Relaxed structures from a DFT study of Ta(CH3) adsorbed on N-terminated ε-TaN(10-11)

They can include metastable forms and reference structures, such as a clean host or a free molecule. Learned potentials proposed many of the starting structures, and made any amorphous part.

A slab (CH3N48Ta49), relaxed in rev-vdW-DF2 with the first 56 atoms held:
101
Lattice="10.7408 0 0 0 10.4199 0 0 0 25" pbc="T T F"
N 3.712 1.023 6
N 9.083 3.628 6
N 3.712 6.233 6
N 9.083 8.838 6
Ta 5.541 0 6.553
Ta 0.17 2.605 6.553
Ta 5.541 5.21 6.553
Ta 0.17 7.815 6.553
Ta 2.224 0 6.961
N 7.594 0.559 6.961
Ta 7.594 2.605 6.961
N 2.224 3.164 6.961
Ta 2.224 5.21 6.961
N 7.594 5.769 6.961
Ta 7.594 7.815 6.961
N 2.224 8.374 6.961
Ta 9.648 0 7.369
Ta 4.277 2.605 7.369
Ta 9.648 5.21 7.369
Ta 4.277 7.815 7.369
N 0.735 1.023 7.922
N 6.106 3.628 7.922
N 0.735 6.233 7.922
N 6.106 8.838 7.922
N 5.292 1.023 8.447
N 10.662 3.628 8.447
N 5.292 6.233 8.447
N 10.662 8.838 8.447
Ta 7.12 0 9
Ta 1.75 2.605 9
Ta 7.12 5.21 9
Ta 1.75 7.815 9
Ta 3.803 0 9.408
N 9.174 0.559 9.408
Ta 9.174 2.605 9.408
N 3.803 3.164 9.408
Ta 3.803 5.21 9.408
N 9.174 5.769 9.408
Ta 9.174 7.815 9.408
N 3.803 8.374 9.408
Ta 0.486 0 9.816
Ta 5.857 2.605 9.816
Ta 0.486 5.21 9.816
Ta 5.857 7.815 9.816
N 2.315 1.023 10.369
N 7.685 3.628 10.369
N 2.315 6.233 10.369
N 7.685 8.838 10.369
N 6.872 1.023 10.894
N 1.501 3.628 10.894
N 6.872 6.233 10.894
N 1.501 8.838 10.894
Ta 8.7 0 11.447
Ta 3.33 2.605 11.447
Ta 8.7 5.21 11.447
Ta 3.33 7.815 11.447
N 0.018 5.775 11.836
Ta 5.399 10.394 11.848
N 0.014 0.557 11.858
Ta 0.026 2.598 11.865
N 5.382 3.159 11.853
Ta 5.382 5.202 11.857
Ta 0.015 7.81 11.85
N 5.381 8.356 11.861
Ta 2.075 -0.001 12.265
Ta 7.435 2.602 12.271
Ta 2.068 5.204 12.272
Ta 7.433 7.818 12.267
N 3.921 1.006 12.785
N 9.265 3.629 12.793
N 3.892 6.233 12.8
N 9.264 8.838 12.805
N 8.42 1.012 13.348
N 3.067 3.577 13.342
N 8.394 6.222 13.334
N 3.046 8.817 13.337
Ta 10.339 0.041 13.936
Ta 4.993 2.578 13.924
Ta 10.276 5.263 13.88
Ta 4.98 7.787 13.939
N 1.656 0.57 14.334
Ta 1.549 2.576 14.297
N 7.013 3.171 14.337
Ta 6.867 5.183 14.282
N 1.611 5.821 14.285
Ta 1.478 7.866 14.267
N 6.995 8.391 14.324
Ta 6.881 10.402 14.269
Ta 3.732 0.029 14.593
Ta 9.118 2.668 14.594
Ta 9.093 7.85 14.607
Ta 3.708 5.152 14.664
N 5.389 0.96 15.161
N 5.377 6.143 15.162
N 0.001 8.839 15.151
N 0.02 3.665 15.34
Ta 1.209 5.041 16.133
C 1.158 5.714 18.185
H 1.481 6.76 18.32
H 1.883 5.077 18.738
H 0.173 5.601 18.671

A slab (CH3N48Ta49), relaxed in rev-vdW-DF2 with the first 56 atoms held:
101
Lattice="10.7408 0 0 0 10.4199 0 0 0 25" pbc="T T F"
N 3.712 1.023 6
N 9.083 3.628 6
N 3.712 6.233 6
N 9.083 8.838 6
Ta 5.541 0 6.553
Ta 0.17 2.605 6.553
Ta 5.541 5.21 6.553
Ta 0.17 7.815 6.553
Ta 2.224 0 6.961
N 7.594 0.559 6.961
Ta 7.594 2.605 6.961
N 2.224 3.164 6.961
Ta 2.224 5.21 6.961
N 7.594 5.769 6.961
Ta 7.594 7.815 6.961
N 2.224 8.374 6.961
Ta 9.648 0 7.369
Ta 4.277 2.605 7.369
Ta 9.648 5.21 7.369
Ta 4.277 7.815 7.369
N 0.735 1.023 7.922
N 6.106 3.628 7.922
N 0.735 6.233 7.922
N 6.106 8.838 7.922
N 5.292 1.023 8.447
N 10.662 3.628 8.447
N 5.292 6.233 8.447
N 10.662 8.838 8.447
Ta 7.12 0 9
Ta 1.75 2.605 9
Ta 7.12 5.21 9
Ta 1.75 7.815 9
Ta 3.803 0 9.408
N 9.174 0.559 9.408
Ta 9.174 2.605 9.408
N 3.803 3.164 9.408
Ta 3.803 5.21 9.408
N 9.174 5.769 9.408
Ta 9.174 7.815 9.408
N 3.803 8.374 9.408
Ta 0.486 0 9.816
Ta 5.857 2.605 9.816
Ta 0.486 5.21 9.816
Ta 5.857 7.815 9.816
N 2.315 1.023 10.369
N 7.685 3.628 10.369
N 2.315 6.233 10.369
N 7.685 8.838 10.369
N 6.872 1.023 10.894
N 1.501 3.628 10.894
N 6.872 6.233 10.894
N 1.501 8.838 10.894
Ta 8.7 0 11.447
Ta 3.33 2.605 11.447
Ta 8.7 5.21 11.447
Ta 3.33 7.815 11.447
N 5.39 3.169 11.837
N 0.009 0.55 11.852
Ta 0.011 2.594 11.853
Ta 5.387 5.205 11.856
N 0.01 5.751 11.861
Ta 0.028 7.79 11.851
N 5.385 8.375 11.859
Ta 5.393 10.418 11.866
Ta 7.446 2.592 12.262
Ta 2.065 5.216 12.267
Ta 7.443 7.814 12.271
Ta 2.062 10.413 12.269
N 3.885 1.026 12.788
N 9.266 3.621 12.797
N 3.899 6.236 12.806
N 9.287 8.822 12.789
N 8.436 0.973 13.335
N 3.026 3.615 13.333
N 8.405 6.201 13.345
N 3.056 8.832 13.355
Ta 4.899 2.648 13.869
Ta 10.35 5.186 13.942
Ta 4.981 7.855 13.941
Ta 10.361 10.399 13.922
Ta 6.895 0.002 14.296
N 1.634 0.564 14.345
Ta 1.49 2.584 14.272
N 6.971 3.183 14.256
Ta 6.856 5.233 14.316
N 1.63 5.79 14.322
Ta 1.506 7.802 14.27
N 7.027 8.409 14.334
Ta 3.723 0.078 14.596
Ta 3.727 5.249 14.605
Ta 9.098 7.835 14.594
Ta 9.063 2.539 14.675
N 0.019 3.565 15.145
N 5.368 6.237 15.159
N 0.01 8.775 15.163
N 5.372 1.083 15.341
Ta 6.669 2.407 16.096
H 9.68 2.08 16.884
C 8.596 2.206 17.123
H 8.376 1.298 17.72
H 8.527 3.106 17.781
